Relaxed crystal structures

RaPd5P3 (Cmcm), relaxed in r2SCAN:
{"group": "Cmcm", "cell": {"a": 3.889, "b": 12.856, "c": 12.892}, "sites": [["Ra", "4c", 0, 0.1487, 0.25], ["Pd", "4a", 0, 0, 0], ["Pd", "8f", 0, 0.2071, 0.5677], ["Pd", "8f", 0, 0.4324, 0.1462], ["P", "4c", 0, 0.8724, 0.25], ["P", "8f", 0, 0.3846, 0.5326]]}

AcPd5P3 (Cmcm), relaxed in r2SCAN:
{"group": "Cmcm", "cell": {"a": 3.899, "b": 12.621, "c": 12.623}, "sites": [["Ac", "4c", 0, 0.1495, 0.25], ["Pd", "4a", 0, 0, 0], ["Pd", "8f", 0, 0.2129, 0.5789], ["Pd", "8f", 0, 0.4399, 0.1454], ["P", "4c", 0, 0.8724, 0.25], ["P", "8f", 0, 0.3894, 0.5426]]}

Pd5TlP3 (Cmcm), relaxed in r2SCAN:
{"group": "Cmcm", "cell": {"a": 3.736, "b": 12.779, "c": 12.932}, "sites": [["Tl", "4c", 0, 0.1527, 0.25], ["Pd", "4a", 0, 0, 0], ["Pd", "8f", 0, 0.2091, 0.5761], ["Pd", "8f", 0, 0.4462, 0.1464], ["P", "4c", 0, 0.8813, 0.25], ["P", "8f", 0, 0.3827, 0.5318]]}
